Relaxed crystal structures

Ta2NiRh5 (Pbam), relaxed in revTPSS:
{"group": "Pbam", "cell": {"a": 5.389, "b": 10.758, "c": 3.834}, "sites": [["Ta", "4g", 0.2461, 0.3759, 0], ["Ni", "2b", 0, 0, 0.5], ["Rh", "2d", 0, 0.5, 0.5], ["Rh", "4g", 0.2384, 0.1216, 0], ["Rh", "4h", 0.0113, 0.7513, 0.5]]}
